Relaxed crystal structures

Sc3ZrN (P3m1), relaxed in r2SCAN:
{"group": "P3m1", "cell": {"a": 3.218, "c": 10.731}, "sites": [["N", "1a", 0, 0, 0], ["Sc", "1b", "1/3", "2/3", 0.1142], ["Zr", "1c", "2/3", "1/3", 0.3783], ["Sc", "1b", "1/3", "2/3", 0.6172], ["Sc", "1c", "2/3", "1/3", 0.8852]]}

Sc3ZrN (P21/m), relaxed in r2SCAN:
{"group": "P2_1/m", "cell": {"a": 6.652, "b": 3.227, "c": 8.975, "beta": 90.01}, "sites": [["N", "2e", 0.1227, 0.25, 0.8752], ["Sc", "2e", 0.1081, 0.25, 0.1222], ["Sc", "2e", 0.1275, 0.25, 0.6237], ["Sc", "2e", 0.3552, 0.75, 0.8698], ["Zr", "2e", 0.3819, 0.75, 0.3857]]}

Sc3ZrN (P4/nmm), relaxed in r2SCAN:
{"group": "P4/nmm", "origin": 2, "cell": {"a": 3.24, "c": 18.007}, "sites": [["Sc", "2c", 0.25, 0.25, 0.0582], ["N", "2c", 0.75, 0.75, 0.0636], ["Sc", "2c", 0.75, 0.75, 0.1863], ["Zr", "2c", 0.25, 0.25, 0.3085], ["Sc", "2c", 0.75, 0.75, 0.4304]]}

Sc2Zr (P63/mmc), relaxed in r2SCAN:
{"group": "P6_3/mmc", "cell": {"a": 3.283, "c": 15.666}, "sites": [["Zr", "2c", "1/3", "2/3", 0.25], ["Sc", "4f", "2/3", "1/3", 0.0866]]}

Sc3ZrN (P-3m1), relaxed in r2SCAN:
{"group": "P-3m1", "cell": {"a": 3.226, "c": 168.92}, "sites": [["Sc", "1a", 0, 0, 0], ["Sc", "2d", "1/3", "2/3", 0.0153], ["Sc", "2d", "2/3", "1/3", 0.0305], ["Sc", "2c", 0, 0, 0.0458], ["Sc", "2d", "1/3", "2/3", 0.0611], ["Sc", "2d", "2/3", "1/3", 0.0763], ["Sc", "2c", 0, 0, 0.0915], ["Sc", "2d", "1/3", "2/3", 0.1067], ["Sc", "2d", "2/3", "1/3", 0.1218], ["N", "2d", "2/3", "1/3", 0.0076], ["N", "2c", 0, 0, 0.0229], ["N", "2d", "1/3", "2/3", 0.0382], ["N", "2d", "2/3", "1/3", 0.0535], ["N", "2c", 0, 0, 0.0688], ["N", "2d", "1/3", "2/3", 0.0841], ["N", "2d", "2/3", "1/3", 0.0995], ["N", "2c", 0, 0, 0.115], ["Zr", "2d", "1/3", "2/3", 0.1386], ["Zr", "2d", "2/3", "1/3", 0.1537], ["Zr", "2d", "1/3", "2/3", 0.1691], ["Zr", "2d", "2/3", "1/3", 0.1845], ["Zr", "2d", "1/3", "2/3", 0.1997], ["Zr", "2d", "2/3", "1/3", 0.2152], ["Zr", "2d", "1/3", "2/3", 0.2304], ["Zr", "2d", "2/3", "1/3", 0.2457], ["Sc", "2d", "1/3", "2/3", 0.2612], ["Sc", "2c", 0, 0, 0.2773], ["Sc", "2d", "1/3", "2/3", 0.2932], ["Sc", "2c", 0, 0, 0.3092], ["Sc", "2d", "1/3", "2/3", 0.325], ["Sc", "2c", 0, 0, 0.3409], ["Sc", "2d", "1/3", "2/3", 0.3568], ["Sc", "2c", 0, 0, 0.3727], ["Sc", "2d", "1/3", "2/3", 0.3886], ["Sc", "2c", 0, 0, 0.4045], ["Sc", "2d", "1/3", "2/3", 0.4204], ["Sc", "2c", 0, 0, 0.4363], ["Sc", "2d", "1/3", "2/3", 0.4522], ["Sc", "2c", 0, 0, 0.4681], ["Sc", "2d", "1/3", "2/3", 0.484], ["Sc", "1b", 0, 0, 0.5]]}

Sc2Zr (Cmcm), relaxed in r2SCAN:
{"group": "Cmcm", "cell": {"a": 9.959, "b": 5.699, "c": 5.111}, "sites": [["Zr", "4c", 0, 0.1608, 0.25], ["Sc", "8g", 0.3364, 0.1694, 0.25]]}

Sc3ZrN (C2/m), relaxed in r2SCAN:
{"group": "C2/m", "cell": {"a": 5.603, "b": 9.693, "c": 42.218, "beta": 92.5}, "sites": [["N", "4g", 0, 0.3329, 0], ["Sc", "4i", 0.3611, 0, 0.0323], ["Sc", "8j", 0.3356, 0.3252, 0.0312], ["N", "4i", 0.6879, 0, 0.0614], ["N", "8j", 0.6884, 0.3336, 0.0615], ["Sc", "4i", 0.0167, 0, 0.0905], ["Sc", "8j", 0.0397, 0.3256, 0.0917], ["N", "8j", 0.3763, 0.3332, 0.1231], ["Sc", "4i", 0.7357, 0, 0.1532], ["Sc", "8j", 0.712, 0.3264, 0.1533], ["Zr", "4i", 0.0726, 0, 0.2183], ["Zr", "8j", 0.0747, 0.3328, 0.2183], ["Zr", "4i", 0.7606, 0, 0.2781], ["Zr", "8j", 0.7608, 0.3335, 0.2781], ["Sc", "4i", 0.1141, 0, 0.3408], ["Sc", "8j", 0.1141, 0.3333, 0.3408], ["Sc", "4i", 0.8023, 0, 0.4047], ["Sc", "8j", 0.8021, 0.3333, 0.4047], ["Sc", "4i", 0.1559, 0, 0.4682], ["Sc", "8j", 0.156, 0.3333, 0.4682]]}

Sc3ZrN (P2/m), relaxed in r2SCAN:
{"group": "P2/m", "cell": {"a": 5.596, "b": 3.233, "c": 42.137, "beta": 90.17}, "sites": [["N", "1a", 0, 0, 0], ["N", "1e", 0.5, 0.5, 0], ["Sc", "2m", 0.3234, 0, 0.0303], ["Sc", "2n", 0.8402, 0.5, 0.0293], ["N", "2n", 0.1624, 0.5, 0.0615], ["Sc", "2m", 0.0043, 0, 0.0928], ["Sc", "2n", 0.4811, 0.5, 0.0943], ["N", "2m", 0.3272, 0, 0.1237], ["N", "2n", 0.8242, 0.5, 0.1238], ["Sc", "2m", 0.6632, 0, 0.1517], ["Sc", "2n", 0.1568, 0.5, 0.1529], ["Zr", "2m", 0.3269, 0, 0.2185], ["Zr", "2n", 0.8276, 0.5, 0.2184], ["Zr", "2m", 0.662, 0, 0.2777], ["Zr", "2n", 0.1617, 0.5, 0.278], ["Sc", "2m", 0.3297, 0, 0.3406], ["Sc", "2n", 0.8295, 0.5, 0.3406], ["Sc", "2m", 0.6647, 0, 0.4045], ["Sc", "2n", 0.1647, 0.5, 0.4045], ["Sc", "2m", 0.3325, 0, 0.4682], ["Sc", "2n", 0.8325, 0.5, 0.4681]]}

Sc4N3 (Cmmm), no spin, relaxed in r2SCAN:
{"group": "Cmmm", "cell": {"a": 6.432, "b": 8.978, "c": 3.196}, "sites": [["Sc", "4h", 0.2633, 0, 0.5], ["Sc", "4i", 0, 0.2547, 0], ["N", "2b", 0.5, 0, 0], ["N", "4f", 0.25, 0.25, 0.5]]}

Sc3ZrN (Cm), relaxed in r2SCAN:
{"group": "Cm", "cell": {"a": 5.601, "b": 9.692, "c": 52.702, "beta": 90.03}, "sites": [["Sc", "2a", 0.017, 0, 0], ["Sc", "4b", 0.9934, 0.3263, -0.0001], ["N", "4b", 0.6679, 0.3332, 0.0241], ["Sc", "2a", 0.3191, 0, 0.0501], ["Sc", "4b", 0.3416, 0.3257, 0.0492], ["N", "2a", 0.0001, 0, 0.0734], ["N", "4b", 0.0005, 0.3336, 0.0734], ["Sc", "2a", 0.6828, 0, 0.0968], ["Sc", "4b", 0.6579, 0.3253, 0.0976], ["N", "4b", 0.3326, 0.3329, 0.1226], ["Sc", "2a", 0.9824, 0, 0.1484], ["Sc", "4b", 0.0077, 0.3252, 0.1475], ["N", "2a", 0.6652, 0, 0.1717], ["N", "4b", 0.6651, 0.3336, 0.1717], ["Sc", "2a", 0.3481, 0, 0.1952], ["Sc", "4b", 0.3227, 0.3247, 0.1961], ["N", "4b", -0.0022, 0.3332, 0.2209], ["Sc", "2a", 0.6479, 0, 0.2459], ["Sc", "4b", 0.6728, 0.3255, 0.246], ["N", "2a", 0.3318, 0, 0.2707], ["N", "4b", 0.3309, 0.3329, 0.2708], ["Sc", "2a", -0.002, 0, 0.2923], ["Sc", "4b", -0.0019, 0.3333, 0.2936], ["Zr", "2a", 0.3292, 0, 0.3463], ["Zr", "4b", 0.3321, 0.3343, 0.3463], ["Zr", "2a", -0.0018, 0, 0.3943], ["Zr", "4b", -0.0017, 0.3333, 0.3941], ["Zr", "2a", 0.3325, 0, 0.443], ["Zr", "4b", 0.3313, 0.3329, 0.443], ["Sc", "2a", -0.0008, 0, 0.4927], ["Sc", "4b", -0.0008, 0.3334, 0.4928], ["Sc", "2a", 0.3325, 0, 0.5441], ["Sc", "4b", 0.3326, 0.3334, 0.5441], ["Sc", "2a", -0.0002, 0, 0.5951], ["Sc", "4b", -0.0002, 0.3333, 0.595], ["Sc", "2a", 0.333, 0, 0.646], ["Sc", "4b", 0.3329, 0.3333, 0.646], ["Sc", "2a", 0.0002, 0, 0.6968], ["Sc", "4b", 0.0002, 0.3333, 0.6968], ["Sc", "2a", 0.3334, 0, 0.7477], ["Sc", "4b", 0.3335, 0.3333, 0.7477], ["Sc", "2a", 0.0007, 0, 0.7985], ["Sc", "4b", 0.0007, 0.3333, 0.7985], ["Sc", "2a", 0.334, 0, 0.8497], ["Sc", "4b", 0.3341, 0.3333, 0.8497], ["Zr", "2a", 0.0008, 0, 0.9], ["Zr", "4b", 0.001, 0.3335, 0.9], ["Zr", "2a", 0.3323, 0, 0.9478], ["Zr", "4b", 0.3347, 0.3328, 0.9478]]}

Sc3ZrN (R3m), relaxed in r2SCAN:
{"group": "R3m", "cell": {"a": 6.47, "c": 118.044}, "sites": [["Sc", "3a", 0, 0, 0], ["Sc", "9b", 0.4987, 0.5013, -0.0004], ["N", "3a", "2/3", "1/3", 0.0096], ["N", "9b", 0.1661, 0.8339, 0.0093], ["Sc", "3a", "1/3", "2/3", 0.0212], ["Sc", "9b", 0.8275, 0.1725, 0.0208], ["N", "9b", 0.4997, 0.5003, 0.0316], ["Sc", "3a", "2/3", "1/3", 0.0426], ["Sc", "9b", 0.1719, 0.8281, 0.043], ["N", "3a", "1/3", "2/3", 0.0535], ["N", "9b", 0.8343, 0.1657, 0.0536], ["Sc", "3a", 0, 0, 0.064], ["Sc", "9b", 0.5012, 0.4988, 0.0642], ["N", "3a", "2/3", "1/3", 0.0759], ["N", "9b", 0.167, 0.833, 0.076], ["Sc", "3a", "1/3", "2/3", 0.0855], ["Sc", "9b", 0.8337, 0.1663, 0.0855], ["Sc", "3a", "2/3", "1/3", 0.1097], ["Sc", "9b", 0.1667, 0.8333, 0.1098], ["Zr", "3a", "1/3", "2/3", 0.1315], ["Zr", "9b", 0.8333, 0.1667, 0.1315], ["Sc", "3a", "2/3", "1/3", 0.1537], ["Sc", "9b", 0.1667, 0.8333, 0.1537], ["Zr", "3a", "1/3", "2/3", 0.1759], ["Zr", "9b", 0.8334, 0.1666, 0.1758], ["Sc", "3a", "2/3", "1/3", 0.1977], ["Sc", "9b", 0.1666, 0.8334, 0.1978], ["Sc", "3a", "1/3", "2/3", 0.2209], ["Sc", "9b", 0.8338, 0.1662, 0.221], ["Sc", "3a", "2/3", "1/3", 0.243], ["Zr", "9b", 0.1681, 0.8319, 0.2428], ["Sc", "3a", "1/3", "2/3", 0.265], ["Sc", "9b", 0.8344, 0.1656, 0.265], ["Zr", "3a", "2/3", "1/3", 0.287], ["Zr", "9b", 0.1674, 0.8326, 0.2872], ["Sc", "3a", "1/3", "2/3", 0.3089], ["Sc", "9b", 0.8333, 0.1667, 0.3088]]}

Sc3ZrN (P-3m1), relaxed in r2SCAN:
{"group": "P-3m1", "cell": {"a": 3.237, "c": 42.154}, "sites": [["Sc", "2c", 0, 0, 0.0938], ["Sc", "2d", "1/3", "2/3", 0.0351], ["Sc", "2d", "1/3", "2/3", 0.2203], ["Sc", "2d", "1/3", "2/3", 0.3427], ["Sc", "2d", "1/3", "2/3", 0.5928], ["Sc", "2d", "1/3", "2/3", 0.8474], ["Zr", "2d", "1/3", "2/3", 0.4702], ["Zr", "2d", "1/3", "2/3", 0.7187], ["N", "2d", "1/3", "2/3", 0.1253], ["N", "2d", "1/3", "2/3", 0.9382]]}

Sc3N2 (P-3m1), no spin, relaxed in r2SCAN:
{"group": "P-3m1", "cell": {"a": 3.211, "c": 7.921}, "sites": [["Sc", "1a", 0, 0, 0], ["Sc", "2d", "1/3", "2/3", 0.3133], ["N", "2d", "2/3", "1/3", 0.1696]]}
